Relaxed point defects in Ge3N4 (P31c)

Each is one defect in a periodic cell, named by the atoms that it adds and removes. Nearby atoms may have rearranged, and its site needn't be the most stable one. Unless it was free, the lattice is the bulk crystal's, which may come from another functional.

In in place of one Ge atom (Ge35InN48, charge -1), loosely relaxed in r2SCAN:
84
Lattice="4.1074 -7.1142 5.9397 -8.2148 0 5.9397 -4.1074 -7.1142 -5.9397" pbc="T T T"
N -4.079 -7.143 -4.153
N -2.802 -9.425 -2.686
N -6.745 -7.13 -2.675
N -2.764 -4.832 -2.68
N -1.702 -11.961 -1.6
N -5.343 -9.869 -1.378
N -9.333 -6.775 -1.346
N -1.107 -6.778 -1.347
N -5.971 -4.658 -1.29
N -1.212 -2.772 -1.35
Ge -3.789 -8.894 -1.197
N -4.118 -7.075 -1.216
Ge -5.851 -6.484 -1.19
Ge -2.708 -5.901 -1.18
In -1.401 -10.661 -0.083
Ge -6.537 -10.154 -0.01
Ge -8.46 -7.687 -0.005
Ge -0.208 -7.669 -0.005
Ge -5.537 -3.46 0.015
Ge -2.437 -3.038 0.001
N -2.965 -9.369 0.318
N -6.731 -7.107 0.288
N -2.802 -4.828 0.294
N -5.936 -9.546 1.632
N -9.313 -7.446 1.622
N -1.132 -7.431 1.586
N -5.326 -4.332 1.621
N -1.769 -2.427 1.612
N -1.25 -11.627 1.727
Ge -2.745 -8.305 1.749
Ge 0.345 -12.445 1.814
Ge -10.916 -8.343 1.784
Ge -5.848 -7.715 1.788
N -4.128 -7.089 1.833
Ge -3.777 -5.298 1.79
Ge -1.724 -0.581 1.776
N -0.036 -4.778 2.515
N -4.102 -11.844 2.559
N -8.21 -4.748 2.563
Ge 1.638 -4.107 2.889
Ge -4.356 -13.62 2.976
Ge -2.43 -11.171 2.994
Ge -5.525 -10.751 2.963
Ge -0.264 -6.566 2.953
Ge -8.465 -6.531 2.978
Ge -6.546 -4.063 2.954
Ge -9.622 -3.627 2.96
Ge -1.429 -3.641 2.954
N -6.895 -11.956 3.249
N -6.899 -2.275 3.249
N -2.749 -9.362 3.254
N 1.398 -7.32 3.253
N -6.731 -7.101 3.264
N -2.812 -4.825 3.263
N -5.262 -9.922 4.588
N -1.107 -6.782 4.59
N -5.855 -4.663 4.551
Ge -3.74 -8.913 4.738
Ge 2.351 -6.604 4.669
Ge -6.856 -13.028 4.75
N -4.104 -7.111 4.789
Ge -5.832 -6.489 4.754
Ge -2.716 -5.907 4.754
Ge -7.86 -1.822 4.756
N -8.072 -9.364 5.415
N -0.002 -9.481 5.548
N -4.09 -2.347 5.502
Ge -6.516 -10.151 5.918
Ge -0.252 -7.694 5.946
Ge -5.498 -3.464 5.891
N -6.951 -11.936 6.217
N -2.778 -9.347 6.229
N 1.485 -7.124 6.205
N -2.793 -4.83 6.227
N -6.885 -2.295 6.218
N -6.731 -6.968 6.272
N -5.803 -9.56 7.519
N -5.326 -4.322 7.498
N -1.109 -7.416 7.565
Ge -2.723 -8.286 7.731
Ge -5.847 -7.728 7.698
Ge -3.785 -5.284 7.728
N -4.121 -7.092 7.766
N -4.109 -7.152 10.711

In in place of one Ge atom (Ge35InN48, charge +1, atomic moments summing to 1.5 μB), loosely relaxed in r2SCAN:
84
Lattice="4.1074 -7.1142 5.9397 -8.2148 0 5.9397 -4.1074 -7.1142 -5.9397" pbc="T T T"
N -4.086 -7.144 -4.174
N -2.792 -9.43 -2.693
N -6.739 -7.115 -2.682
N -2.759 -4.838 -2.676
N -5.34 -9.879 -1.378
N -9.329 -6.775 -1.352
N -1.111 -6.798 -1.362
N -4.121 -7.08 -1.268
N -5.948 -4.656 -1.297
N -1.22 -2.767 -1.348
Ge -3.796 -8.906 -1.224
Ge -5.865 -6.477 -1.187
Ge -2.703 -5.9 -1.178
In -1.434 -10.7 -0.1
Ge -6.538 -10.154 -0.013
Ge -8.459 -7.69 -0.012
Ge -0.218 -7.6 0.018
Ge -5.535 -3.458 0.014
Ge -2.442 -3.044 0
N -2.909 -9.319 0.287
N -6.732 -7.107 0.288
N -2.796 -4.838 0.294
N -5.9 -9.547 1.615
N -9.318 -7.433 1.609
N -1.122 -7.443 1.605
N -5.334 -4.341 1.614
N -1.766 -2.437 1.608
N -1.233 -11.583 1.736
Ge 0.35 -12.43 1.824
Ge -10.896 -8.354 1.778
Ge -2.743 -8.296 1.767
Ge -5.858 -7.721 1.786
N -4.132 -7.085 1.811
Ge -3.778 -5.284 1.791
Ge -1.749 -0.604 1.776
N -0.043 -4.785 2.512
N -4.103 -11.844 2.566
N -8.206 -4.75 2.563
Ge -6.543 -4.06 2.95
Ge 1.628 -4.118 2.864
Ge -4.357 -13.625 2.968
Ge -2.438 -11.167 3.009
Ge -5.524 -10.748 2.951
Ge -0.266 -6.561 2.972
Ge -8.463 -6.529 2.963
Ge -9.612 -3.633 2.973
Ge -1.43 -3.647 2.952
N -6.901 -2.274 3.249
N -6.911 -11.932 3.261
N -2.775 -9.362 3.253
N 1.399 -7.312 3.256
N -6.743 -7.136 3.277
N -2.811 -4.831 3.265
N 2.404 -4.856 4.32
N -5.859 -4.662 4.546
N -5.292 -9.889 4.573
N -1.117 -6.796 4.591
Ge -6.834 -13.021 4.747
Ge -3.744 -8.907 4.746
Ge 2.335 -6.61 4.675
Ge -5.837 -6.479 4.749
N -4.108 -7.103 4.797
Ge -2.708 -5.9 4.761
Ge -7.858 -1.847 4.757
N -0.002 -9.482 5.549
N -8.074 -9.36 5.497
N -4.089 -2.348 5.502
Ge -6.465 -10.177 5.945
Ge -0.256 -7.699 5.943
Ge -5.493 -3.467 5.884
N -6.97 -11.935 6.214
N -2.788 -9.353 6.23
N 1.479 -7.111 6.214
N -2.788 -4.829 6.234
N -6.883 -2.297 6.217
N -6.719 -6.987 6.267
N -5.81 -9.561 7.538
N -5.329 -4.335 7.487
N -1.111 -7.412 7.559
Ge -2.709 -8.294 7.732
Ge -5.851 -7.73 7.709
Ge -3.783 -5.272 7.728
N -4.117 -7.094 7.802
N -4.104 -7.152 10.734

In in place of one Ge atom (Ge35InN48, atomic moments summing to 0.7 μB), loosely relaxed in r2SCAN:
84
Lattice="4.1074 -7.1142 5.9397 -8.2148 0 5.9397 -4.1074 -7.1142 -5.9397" pbc="T T T"
N -4.108 -7.126 -4.071
N -2.731 -9.37 -2.686
N -6.726 -7.112 -2.693
N -2.781 -4.867 -2.688
N -1.624 -11.813 -1.409
N -5.402 -9.776 -1.425
N -9.343 -6.813 -1.384
N -1.11 -6.795 -1.366
N -1.232 -2.755 -1.366
N -5.81 -4.74 -1.338
Ge -3.749 -8.988 -1.199
Ge -5.83 -6.556 -1.177
Ge -2.708 -5.921 -1.17
N -4.083 -7.161 -1.014
Ge -5.55 -3.442 -0.056
Ge -1.429 -10.631 -0.011
Ge -6.546 -10.161 -0.04
Ge -8.503 -7.711 -0.027
Ge -0.192 -7.666 -0.022
Ge -2.459 -3.031 -0.027
N -2.93 -9.657 0.247
N -6.79 -7.108 0.269
N -2.813 -4.818 0.275
N -1.007 -7.258 1.535
N -1.218 -11.502 1.618
N -5.877 -9.558 1.591
N -9.348 -7.411 1.587
N -5.326 -4.217 1.612
N -1.775 -2.43 1.579
Ge 0.347 -12.434 1.777
In -2.684 -8.351 1.814
Ge -10.932 -8.322 1.772
Ge -5.952 -7.73 1.77
N -4.26 -6.994 1.821
Ge -3.809 -5.203 1.772
Ge -1.738 -0.603 1.767
N -4.098 -11.858 2.599
N -8.219 -4.729 2.559
N 0.045 -4.687 2.636
Ge -0.187 -6.488 2.931
Ge -6.559 -4.031 2.947
Ge -1.414 -3.614 2.939
Ge -4.351 -13.642 2.962
Ge -2.408 -11.23 3.007
Ge -5.526 -10.753 2.959
Ge -8.507 -6.507 2.952
Ge 1.729 -4.047 2.977
Ge -9.648 -3.634 2.961
N -6.893 -11.963 3.223
N 1.527 -7.106 3.229
N -2.783 -4.822 3.226
N -6.802 -7.151 3.261
N -6.892 -2.252 3.279
N -2.629 -9.487 3.48
N -1.067 -6.767 4.549
N -5.872 -4.678 4.544
N -5.374 -9.856 4.571
N -4.081 -7.136 4.581
Ge -6.827 -13.024 4.733
Ge -5.826 -6.508 4.687
Ge 2.404 -6.512 4.728
Ge -2.68 -5.916 4.7
Ge -3.775 -8.978 4.782
Ge -7.879 -1.813 4.759
N -0.009 -9.458 5.502
N -4.122 -2.38 5.543
N -8.241 -9.475 5.571
Ge -6.574 -10.159 5.936
Ge -0.234 -7.676 5.909
Ge -5.538 -3.496 5.919
N -6.894 -11.96 6.217
N -6.651 -7.146 6.163
N 1.493 -7.092 6.206
N -2.785 -4.847 6.181
N -6.914 -2.3 6.227
N -2.848 -9.416 6.284
N -5.891 -9.558 7.549
N -1.086 -7.429 7.536
N -5.325 -4.374 7.527
Ge -2.686 -8.31 7.737
Ge -5.816 -7.726 7.694
N -4.08 -7.115 7.656
Ge -3.753 -5.309 7.686
N -4.089 -7.127 10.723
